Relaxed surfaces of CaTi2SnO6 (Amm2)

Miller indices refer to the conventional cell with roughly a = 3.7 Å, b = 7.5 Å, c = 8.9 Å. A slab's termination, or an adsorbate's site, needn't be the most stable one. Unless it was free, the lattice is the bulk crystal's, which may come from another functional.

A (100) slab (3 Ca, 18 O, 3 Sn and 6 Ti atoms), relaxed in PBEsol with the first 10 atoms held:
30
Lattice="5.8844 0 0 -1.1257 5.7757 0 0 0 24.2763" pbc="T T F"
Ti 2.732 0.193 11.213
O 0.28 1.685 11.213
O 3.32 2.113 11.213
Ti 5.092 3.057 11.213
O 0.158 4.718 11.213
O 3.158 5.179 11.213
O 2.306 0.625 13.064
Sn 2.362 2.902 13.064
O 4.587 3.393 13.064
Ca -1.118 5.769 13.064
O 3.442 2.013 7.307
O 0.2 4.683 7.278
Ti 2.734 0.18 7.598
Ti 5.105 3.057 7.598
O 0.391 1.815 7.762
O 3.052 5.044 7.762
Sn 2.333 2.926 9.126
O 2.299 0.568 9.339
O 4.641 3.411 9.339
Ca 5.845 0.033 9.352
Ti 2.755 0.193 14.945
O 0.276 1.639 14.932
O 3.284 2.143 14.913
Ti 5.096 3.034 14.945
O 0.206 4.679 14.913
O 3.203 5.192 14.932
Ca -1.014 5.684 16.517
O 2.332 0.615 16.751
Sn 2.542 2.754 16.82
O 4.601 3.369 16.751

A (010) slab (3 Ca, 18 O, 3 Sn and 6 Ti atoms), relaxed in PBEsol:
30
Lattice="3.7025 0 0 0 9.083 0 0 0 26.2144" pbc="T T F"
O 0 6.164 7.201
Ti 1.851 6.582 7.627
O 1.851 8.233 8.021
Ca 0 0.195 9.284
O 1.851 5.709 9.293
O 1.851 1.646 9.455
Sn 0 4.356 9.52
O 1.851 8.151 10.868
O 0 5.842 11.122
Ti 1.851 1.954 11.211
Ti 1.851 6.477 11.229
O 0 1.373 11.345
O 1.851 3.752 11.474
O 1.851 1.183 13.107
Ca 0 4.502 13.107
O 1.851 6.141 13.107
Sn 0 9.061 13.107
O 1.851 3.752 14.74
O 0 1.373 14.869
Ti 1.851 1.954 15.004
Ti 1.851 6.477 14.986
O 0 5.842 15.092
O 1.851 8.151 15.346
Sn 0 4.356 16.694
O 1.851 1.646 16.759
Ca 0 0.195 16.931
O 1.851 5.709 16.921
O 1.851 8.233 18.194
Ti 1.851 6.582 18.588
O 0 6.164 19.014

A (011) slab (6 Ca, 36 O, 6 Sn and 12 Ti atoms), relaxed in PBEsol with the first 30 atoms held:
60
Lattice="5.8844 0 0 0 7.405 0 0 0 32.3472" pbc="T T F"
Ti 2.732 1.851 12.035
Ti 2.732 5.554 12.035
Ca 0.008 0 12.235
Ca 0.008 3.703 12.235
O 4.284 1.851 12.825
O 4.284 5.554 12.825
O 1.283 1.851 13.286
O 1.283 5.554 13.286
O 5.712 0 14.611
O 5.712 3.703 14.611
Ti 0.333 1.851 14.947
Ti 0.333 5.554 14.947
Sn 3.487 0 15.102
Sn 3.487 3.703 15.102
O 4.446 1.851 15.891
O 4.446 5.554 15.891
O 1.405 1.851 16.319
O 1.405 5.554 16.319
O 3.432 0 17.379
O 3.432 3.703 17.379
Ti 3.858 1.851 17.811
Ti 3.858 5.554 17.811
Ca 1.134 0 18.011
Ca 1.134 3.703 18.011
O 5.409 1.851 18.601
O 5.409 5.554 18.601
O 2.409 1.851 19.061
O 2.409 5.554 19.061
O 0.954 0 20.387
O 0.954 3.703 20.387
O 1.168 1.851 8.318
O 4.955 3.739 8.793
O 4.955 7.369 8.793
Sn 2.455 0.115 9.189
Ti 5.472 1.851 9.175
Sn 2.455 3.588 9.189
Ti 5.136 5.554 9.388
O 3.368 1.851 10.048
O 3.539 5.554 10.241
O 0.393 5.554 10.697
O 0.265 1.851 10.789
O 2.334 0.009 11.597
O 2.334 3.694 11.597
Ti 1.528 1.851 20.69
Ti 1.435 5.554 20.686
Sn 4.613 3.727 20.846
Sn 4.613 7.38 20.846
O 5.636 1.851 21.629
O 5.516 5.554 21.706
O 2.617 1.851 22.031
O 2.519 5.554 22.063
O 4.517 0.136 23.362
Ti 5.26 1.851 23.433
O 4.517 3.567 23.362
Ti 4.902 5.554 23.692
Ca 2.175 3.909 23.807
Ca 2.175 7.199 23.807
O 0.918 1.851 24.238
O 0.616 5.554 24.403
O 3.467 5.554 24.739

A (001) slab (6 Ca, 36 O, 6 Sn and 12 Ti atoms), relaxed in PBEsol with the first 24 atoms held:
60
Lattice="7.405 0 0 0 7.4836 0 0 0 28.6776" pbc="T T F"
Ca 0 0 12.085
Ca 3.703 0 12.085
Sn 0 3.742 12.052
Sn 3.703 3.742 12.052
O 1.851 3.742 13.293
O 5.554 3.742 13.293
O 0 1.949 13.457
O 3.703 1.949 13.457
O 0 5.535 13.457
O 3.703 5.535 13.457
O 1.851 0 13.737
O 5.554 0 13.737
Ti 1.851 1.886 14.06
Ti 5.554 1.886 14.06
Ti 1.851 5.597 14.06
Ti 5.554 5.597 14.06
O 1.851 2.263 15.76
O 5.554 2.263 15.76
O 1.851 5.22 15.76
O 5.554 5.22 15.76
Sn 0 0 16.593
Sn 3.703 0 16.593
Ca 0 3.742 16.626
Ca 3.703 3.742 16.626
Sn 0 0 7.698
Ca 0 3.742 7.944
O 0 1.809 8.844
O 0 5.675 8.844
O 1.753 0 8.928
O 5.652 0 8.928
O 1.739 3.742 9.293
O 5.666 3.742 9.293
O 3.703 1.804 9.363
O 3.703 5.68 9.363
Ti 1.91 1.822 9.65
Ti 5.495 1.822 9.65
Ti 1.91 5.661 9.65
Ti 5.495 5.661 9.65
O 1.782 1.51 11.385
O 5.623 1.51 11.385
O 1.782 5.973 11.385
O 5.623 5.973 11.385
O 3.703 1.847 17.96
O 3.703 5.637 17.96
O 1.959 0 18.109
O 5.446 0 18.109
O 0 1.773 18.106
O 0 5.711 18.106
O 1.837 3.742 18.182
O 5.568 3.742 18.182
Ti 1.865 1.924 18.595
Ti 5.54 1.924 18.595
Ti 1.865 5.559 18.595
Ti 5.54 5.559 18.595
Ca 3.703 0 20.2
O 2.3 1.923 20.303
O 5.105 1.923 20.303
O 2.3 5.56 20.303
O 5.105 5.56 20.303
Sn 3.703 3.742 20.958

A (031) slab (5 Ca, 30 O, 5 Sn and 10 Ti atoms), relaxed in PBEsol with the first 17 atoms held:
50
Lattice="3.7025 0 0 0 14.129 0 0 0 26.3276" pbc="T T F"
Ti 1.851 11.173 11.188
Sn 0 4.357 11.272
O 1.851 12.912 11.275
O 1.851 5.554 11.601
O 0 0.817 12.321
Ti 1.851 1.415 12.421
Ca 0 8.769 12.484
O 1.851 10.362 12.922
O 1.851 2.955 13.234
O 0 5.238 13.374
Ti 1.851 5.803 13.593
O 1.851 7.542 13.68
Sn 0 13.116 13.678
O 1.851 0.184 14.007
O 0 9.576 14.726
Ti 1.851 10.174 14.826
Ca 0 3.398 14.889
O 0 12.023 7.141
Ti 1.851 12.273 7.686
Ca 0 5.163 8.008
O 1.851 6.553 8.203
O 0 1.644 8.304
O 1.851 3.758 8.293
O 1.851 13.776 8.521
Ti 1.851 2.014 8.655
Sn 0 9.597 8.956
O 1.851 11.022 9.051
O 0 6.252 10.029
Ti 1.851 6.797 9.98
Ca 0 14.105 10.132
O 1.851 1.618 10.437
O 1.851 8.551 10.456
O 0 10.605 10.845
O 1.851 4.996 15.263
O 1.851 11.757 15.512
O 0 14.006 15.71
Ti 1.851 0.451 16.067
O 1.851 2.237 16.163
Sn 0 7.594 16.457
O 1.851 9.075 16.502
O 0 4.266 17.054
Ti 1.851 4.846 17.261
Ca 0 12.396 17.468
O 1.851 6.544 17.684
O 1.851 13.816 17.663
Ti 1.851 9.345 18.31
O 1.851 11.041 18.447
Sn 0 2.601 18.495
O 0 8.766 18.489
O 1.851 3.749 18.817

A (011) slab (9 Ca, 54 O, 9 Sn and 18 Ti atoms), relaxed in PBEsol with the first 45 atoms held:
90
Lattice="5.8844 0 0 0 11.1075 0 0 0 32.3472" pbc="T T F"
Ti 2.732 1.851 12.035
Ti 2.732 5.554 12.035
Ti 2.732 9.256 12.035
Ca 0.008 0 12.235
Ca 0.008 3.703 12.235
Ca 0.008 7.405 12.235
O 4.284 1.851 12.825
O 4.284 5.554 12.825
O 4.284 9.256 12.825
O 1.283 1.851 13.286
O 1.283 5.554 13.286
O 1.283 9.256 13.286
O 5.712 0 14.611
O 5.712 3.703 14.611
O 5.712 7.405 14.611
Ti 0.333 1.851 14.947
Ti 0.333 5.554 14.947
Ti 0.333 9.256 14.947
Sn 3.487 0 15.102
Sn 3.487 3.703 15.102
Sn 3.487 7.405 15.102
O 4.446 1.851 15.891
O 4.446 5.554 15.891
O 4.446 9.256 15.891
O 1.405 1.851 16.319
O 1.405 5.554 16.319
O 1.405 9.256 16.319
O 3.432 0 17.379
O 3.432 3.703 17.379
O 3.432 7.405 17.379
Ti 3.858 1.851 17.811
Ti 3.858 5.554 17.811
Ti 3.858 9.256 17.811
Ca 1.134 0 18.011
Ca 1.134 3.703 18.011
Ca 1.134 7.405 18.011
O 5.409 1.851 18.601
O 5.409 5.554 18.601
O 5.409 9.256 18.601
O 2.409 1.851 19.061
O 2.409 5.554 19.061
O 2.409 9.256 19.061
O 0.954 0 20.387
O 0.954 3.703 20.387
O 0.954 7.405 20.387
O 1.136 1.851 8.309
O 5.126 7.405 8.51
O 4.979 3.794 8.808
O 4.979 11.016 8.808
Sn 2.399 0.133 9.149
Sn 2.399 3.569 9.149
Ti 5.421 1.851 9.183
Ti 5.108 5.629 9.264
Ti 5.108 9.181 9.264
Sn 2.191 7.405 9.435
O 3.383 1.851 9.935
O 3.515 5.771 10.138
O 3.515 9.039 10.138
O 0.431 5.698 10.525
O 0.431 9.112 10.525
O 0.24 1.851 10.767
O 2.36 3.712 11.46
O 2.36 11.098 11.46
O 2.262 7.405 11.597
Ti 1.508 1.851 20.727
Ti 1.43 5.534 20.765
Ti 1.43 9.276 20.765
Sn 4.557 3.74 21.016
Sn 4.557 11.07 21.016
Sn 4.595 7.405 21.061
O 5.673 1.851 21.704
O 5.583 5.497 21.766
O 5.583 9.313 21.766
O 2.653 1.851 22.007
O 2.587 5.396 22.052
O 2.587 9.414 22.052
O 4.545 7.405 23.234
O 4.574 0.139 23.417
O 4.574 3.563 23.417
Ti 5.338 1.851 23.515
Ti 4.989 5.575 23.784
Ti 4.989 9.235 23.784
Ca 2.227 3.995 23.928
Ca 2.227 10.815 23.928
O 1.004 1.851 24.297
Ca 2.345 7.405 24.437
O 0.697 5.617 24.512
O 0.697 9.193 24.512
O 3.588 5.534 24.883
O 3.588 9.276 24.883
